Relaxed structures: amorphous Co59B30Fe11

A learned potential made each cell by melting and quenching, and DFT then relaxed it at 0 K.

A cell of the glass, with its volume free (B30Co58Fe11), relaxed in r2SCAN:
99
Lattice="9.7018 0 0 0 9.7018 0 0 0 9.7018" pbc="T T T"
Co 4.336 6.299 0.017
Co 8.253 0.127 0.118
Co 0.586 8.515 0.339
B 8.782 3.777 0.485
Co 1.809 6.226 0.688
Co 3.582 0.632 0.799
Co 6.603 6.574 0.931
Co 6.176 0.824 1.036
B 5.367 4.823 1.02
Co 9.093 5.724 0.954
Co 4.955 2.742 1.118
Co 1.1 3.771 1.212
B 6.83 8.608 1.245
Co 1.315 1.129 1.362
Co 7.127 4.169 1.683
Co 3.4 4.677 1.675
B 3.392 6.834 1.741
Co 4.785 8.297 1.763
Co 8.599 1.996 1.902
Co 8.484 7.905 1.943
B 9.463 9.614 1.918
Co 2.065 8.406 2.229
Co 2.94 2.426 2.493
B 9.084 4.242 2.539
B 6.583 2.066 2.674
Co 5.246 5.936 2.794
B 6.614 7.52 2.755
Co 1.081 5.566 2.899
Fe 4.656 0.86 2.956
Co 6.929 9.641 3.089
B 2.524 0.481 3.213
Co 5.182 3.522 3.166
Co 8.003 5.864 3.272
Co 0.752 2.993 3.365
B 3.6 8.795 3.549
B 8.785 9.126 3.515
Co 0.54 0.626 3.637
Co 3.117 6.707 3.76
Co 0.352 7.606 3.83
Co 7.694 3.374 3.939
Fe 2.866 4.212 4.141
B 6.315 4.909 4.053
Co 5.278 7.985 4.15
B 4.125 2.398 4.53
Co 6.041 1.777 4.701
Co 7.687 7.888 4.676
Co 2.267 1.746 4.907
Co 9.529 4.638 4.9
Co 2.053 8.789 4.917
B 5.221 6.156 4.991
B 8.989 6.47 5.083
B 6.223 9.411 5.05
Co 8.108 0.523 5.173
Co 4.206 0.206 5.251
Fe 9.531 2.3 5.378
B 1.477 3.55 5.439
Co 4.987 4.046 5.46
B 3.549 5.59 5.607
Co 1.524 6.284 5.639
Co 7.218 5.471 5.721
B 9.619 7.959 5.836
B 7.527 2.382 5.86
Co 3.75 7.477 6.027
Co 0.587 0.245 6.326
B 2.578 0.566 6.521
Co 6.028 7.814 6.567
B 0.763 4.568 6.687
Co 6.179 0.655 6.816
Fe 3.973 2.175 6.776
Co 2.799 4.284 6.969
Co 9.187 6.154 7.13
B 2.46 8.518 7.123
Co 8.153 8.774 7.137
Co 8.592 3.73 7.161
Fe 5.088 5.556 7.205
Fe 1.305 2.412 7.298
Fe 6.262 3.134 7.31
B 7.245 6.472 7.428
Co 8.391 1.423 7.536
Co 4.161 9.394 7.584
Co 0.736 8.06 7.715
Co 2.501 6.434 7.975
B 4.41 7.44 8.021
B 9.697 0.081 8.415
Co 1.967 0.486 8.54
B 6.786 0.841 8.671
Fe 0.716 4.548 8.735
B 6.056 6.742 8.654
Co 4.899 1.571 8.813
Co 4.702 3.997 8.904
Co 7.378 5.001 8.854
B 0.457 6.62 9.002
Fe 8.192 7.45 9.116
B 2.835 4.833 9.238
Fe 5.737 8.758 9.18
Co 0.077 2.146 9.346
Co 2.681 2.742 9.414
Co 7.252 2.604 9.484
Fe 2.938 8.246 9.539

A cell of the glass, with its volume free (B30Co60Fe11), relaxed in r2SCAN:
101
Lattice="9.7794 0 0 0 9.7794 0 0 0 9.7794" pbc="T T T"
Fe 4.62 7.885 0.016
Co 0.276 0.604 0.057
Co 2.761 9.739 0.149
Co 7.817 1.886 0.224
B 9.245 8.424 0.201
Co 8.088 4.697 0.402
Co 3.92 5.451 0.353
Co 9.737 6.532 0.567
Co 7.264 7.567 0.558
Co 6.077 9.708 0.638
B 8.082 9.557 0.801
Fe 5.943 3.956 0.884
B 6.124 1.815 1.266
Co 1.749 2.256 1.498
B 9.416 2.293 1.512
Co 4.137 1.367 1.561
B 2.662 4.132 1.552
B 3.574 7.08 1.581
Fe 1.472 8.274 1.596
Co 0.304 4.384 1.79
Co 5.62 6.523 1.836
Co 2.076 5.992 2.031
B 2.302 0.356 2.134
Co 8.963 8.331 2.24
Co 4.08 8.9 2.219
Co 7.91 6.022 2.319
Fe 7.738 0.874 2.504
B 5.669 0.55 2.631
B 3.591 2.922 2.601
Co 8.042 3.446 2.683
B 0.217 6.532 2.67
Co 4.287 4.839 2.76
Co 0.357 0.745 2.883
Co 5.762 2.699 2.921
B 6.353 4.648 2.996
Co 6.561 8.434 2.962
B 0.283 2.762 3.099
Co 2.058 3.934 3.596
B 4.498 1.297 3.694
Co 3.939 7.13 3.708
Co 1.938 8.866 3.807
Co 2.584 1.473 3.858
B 7.685 5.057 4.107
Co 1.55 6.434 4.293
Fe 9.587 4.463 4.417
Co 8.796 6.817 4.353
Co 8.409 9.203 4.414
Co 5.974 6.04 4.479
Co 8.432 1.782 4.591
Fe 4.406 3.282 4.651
B 0.528 0.245 4.77
Co 6.202 0.976 4.766
Co 4.117 9.27 4.831
Co 0.747 2.324 5.121
Fe 6.876 3.423 5.125
Co 3.59 5.334 5.217
Co 6.311 8.243 5.311
B 2.768 7.801 5.437
B 1.68 4.839 5.476
B 3.917 1.41 5.579
Co 0.706 8.155 5.751
B 0.265 6.108 5.907
Co 2.105 0.311 6.086
Co 2.675 3.052 6.136
B 7.32 9.685 6.248
Co 8.106 5.315 6.266
Co 4.548 7.126 6.39
Co 5.611 4.871 6.517
Co 9.302 0.37 6.57
Fe 8.367 7.841 6.564
Fe 8.837 3.057 6.718
Co 5.185 0.234 6.842
B 6.595 6.654 6.783
Co 5.101 2.701 6.87
Co 2.095 6.55 6.911
Co 7.145 1.587 7.227
Fe 0.872 4.423 7.205
Co 0.979 1.896 7.562
Co 3.526 4.676 7.74
Fe 3.242 8.633 7.687
Co 3.382 1.376 7.91
Co 6.134 8.324 8.019
B 1.674 0.191 8.202
Co 7.112 3.827 8.231
B 3.786 6.599 8.246
B 8.908 1.515 8.283
B 2.194 3.256 8.273
B 9.058 4.809 8.313
B 0.562 6.159 8.316
Co 0.516 8.262 8.285
Co 8.085 6.533 8.445
Co 8.07 9.418 8.574
B 5.096 3.981 8.69
Co 5.731 5.975 8.652
B 4.671 0.043 8.903
Co 5.522 1.943 9.105
B 1.968 1.785 9.336
Co 9.77 3.114 9.378
Co 2.267 7.107 9.451
Co 1.644 4.817 9.586
Co 3.504 3.129 9.736

A cell of the glass, with its volume free (B30Co58Fe11), relaxed in r2SCAN:
99
Lattice="9.7 0 0 0 9.7 0 0 0 9.7" pbc="T T T"
B 9.444 3.918 0.285
Co 7.656 4.974 0.315
Co 0.059 1.936 0.377
Co 5.968 3.373 0.351
Co 3.957 6.956 0.406
B 7.44 9.038 0.441
Fe 4.764 1.371 0.472
Co 2.322 1.358 0.655
B 7.956 2.924 0.703
Co 0.629 5.623 0.757
B 5.501 5.317 0.86
B 2.663 5.41 1.099
B 0.266 7.617 1.242
Co 1.815 3.581 1.487
Fe 6.275 7.22 1.591
Fe 3.767 9.021 1.586
Co 6.303 0.013 1.895
Co 0.981 9.497 1.939
Co 8.486 1.015 1.973
Co 2.181 7.128 2.132
Fe 4.353 3.473 2.178
Co 8.355 8.453 2.233
Co 6.708 2.399 2.342
Co 8.567 6.157 2.252
Co 8.869 3.674 2.354
Co 4.288 5.931 2.421
B 5.013 1.324 2.537
Co 6.551 4.871 2.621
B 2.735 4.88 2.827
Fe 3.062 1.396 2.893
Co 0.825 1.996 2.86
Co 0.827 5.173 3.265
B 3.723 7.673 3.424
B 6.63 8.462 3.457
Co 0.434 7.534 3.56
B 8.765 2.062 3.793
Co 4.845 9.418 3.802
Co 2.338 9.062 3.86
Co 2.559 3.358 4.107
B 8.548 5.092 4.09
Co 5.473 6.949 4.12
Co 9.529 0.158 4.168
Fe 7.185 0.76 4.239
Co 5.184 2.307 4.26
Co 7.4 3.345 4.381
Co 4.81 4.639 4.539
Co 7.893 7.185 4.464
B 1.526 1.464 4.617
Co 2.769 6.091 4.585
B 6.838 5.353 4.679
Co 0.18 3.525 4.869
Co 3.465 1.043 5.389
B 1.651 7.732 5.367
B 5.465 0.802 5.534
Co 0.171 6.105 5.464
B 9.674 8.217 5.53
Fe 3.851 8.267 5.683
Co 6.336 8.678 5.658
B 3.233 4.152 5.758
B 8.298 9.237 5.771
B 6.177 4.061 5.864
Co 1.39 0.023 6.004
Fe 9.119 1.577 6.274
Co 8.097 4.619 6.309
Co 6.224 6.307 6.368
Fe 1.886 2.46 6.486
Co 4.575 2.929 6.53
Co 6.809 2.11 6.563
Co 1.684 4.899 6.61
B 2.55 6.776 6.595
B 0.115 3.673 6.942
Co 4.101 5.514 7.012
Fe 8.296 7.401 7.012
B 2.987 0.257 7.252
Co 5.023 0.437 7.423
Co 1.065 7.825 7.412
B 5.704 8.105 7.446
B 3.099 3.9 7.655
Co 7.481 9.512 7.669
Co 6.16 4.208 7.885
B 7.538 5.665 8.017
Co 3.716 7.962 7.977
Co 1.232 0.809 8.233
Co 9.498 5.49 8.179
B 8.897 1.175 8.322
B 5.596 2.239 8.313
Co 8.405 3.161 8.318
Co 3.399 2.032 8.38
Co 1.379 3.558 8.75
Fe 2.248 6.053 8.667
Co 5.766 6.398 8.775
B 3.495 0.007 9.023
B 0.366 7.229 9.17
Co 5.587 8.774 9.417
Co 7.187 1.254 9.517
Co 3.889 4.428 9.47
Co 8.058 7.208 9.537
Co 9.319 9.256 9.532
Co 1.962 8.482 9.682

A cell of the glass, with its volume free (B30Co60Fe11), relaxed in r2SCAN:
101
Lattice="9.7774 0 0 0 9.7774 0 0 0 9.7774" pbc="T T T"
Co 8.301 8.409 0.114
B 8.329 0.679 0.245
B 3.876 1.771 0.236
Co 6.849 3.649 0.174
Co 3.528 3.774 0.169
Co 3.977 6.421 0.345
B 8.573 6.603 0.95
B 4.731 8.183 0.989
B 5.131 4.709 1.07
Co 6.434 6.614 1.204
Co 0.659 7.713 1.173
Fe 6.565 9.568 1.169
Co 2.296 1.775 1.318
Co 9.757 2.566 1.322
Co 5.256 2.324 1.471
B 1.79 3.666 1.531
Co 8.399 4.703 1.529
B 1.716 9.585 1.466
Co 2.1 5.63 1.553
Fe 3.956 0.226 1.84
Co 9.358 0.13 1.938
Fe 7.55 1.998 1.858
B 0.102 5.895 1.985
Co 2.935 7.931 2.348
Co 3.689 3.924 2.48
Co 8.091 7.8 2.591
Co 6.305 4.422 2.687
Co 4.596 6.102 2.695
B 0.957 8.739 2.811
Co 5.478 8.413 2.92
B 5.606 0.77 2.97
B 2.095 2.7 3.112
B 8.197 3.575 3.221
Co 0.618 4.204 3.156
Co 7.422 0.126 3.525
Co 1.77 0.685 3.532
Co 9.254 1.835 3.622
Co 0.54 6.964 3.58
Co 4.059 1.885 3.721
Co 8.429 5.509 3.789
Fe 2.554 5.912 3.921
Fe 6.527 2.352 4.019
B 4.87 3.851 4.092
B 1.93 8.263 4.16
Co 6.465 6.745 4.287
B 4.294 7.283 4.283
Co 3.719 9.224 4.438
Co 9.513 9.214 4.376
B 1.149 2.669 4.608
B 8.616 7.312 4.663
Co 2.868 3.705 4.8
Fe 6.701 4.484 5.103
Co 8.938 3.485 5.252
Co 4.454 5.472 5.324
Co 5.563 0.541 5.373
Co 0.637 5.354 5.42
B 5.332 8.236 5.369
B 1.84 9.454 5.429
Co 7.904 1.174 5.589
Co 7.386 8.612 5.64
Co 0.54 1.215 5.784
Co 3.026 1.417 5.856
Co 2.595 7.431 5.868
Co 4.997 2.91 5.953
B 2.573 5.327 6.043
Co 8.135 5.953 6.211
Co 0.195 7.72 6.191
Co 1.38 3.321 6.657
Co 6.003 6.77 6.742
B 9 2.316 6.939
B 5.505 4.69 6.926
B 4.68 1.197 7.143
Co 4.249 8.937 7.117
Co 7.141 3.406 7.255
Co 1.763 9.56 7.372
Fe 9.067 0.05 7.541
Fe 3.463 4.043 7.497
Co 6.69 0.676 7.633
Fe 9.312 4.365 7.605
Co 1.553 5.945 7.598
Co 3.938 6.443 7.672
Co 7.862 7.881 7.738
B 0.709 1.713 7.816
B 9.391 6.435 7.753
B 2.453 7.779 7.902
Fe 2.851 1.616 8.299
Co 5.204 2.588 8.536
Co 0.51 7.992 8.631
Co 5.492 5.124 8.837
Co 8.628 2.187 8.858
Co 7.716 5.823 8.887
Co 5.764 7.775 8.948
Co 1.201 3.262 9.189
B 2.315 5.117 9.214
Fe 4.935 0.247 9.27
B 2.029 6.851 9.506
Co 0.674 0.599 9.575
B 6.749 1.566 9.598
B 8.962 3.935 9.626
Co 0.281 5.633 9.645
Co 2.85 8.727 9.669
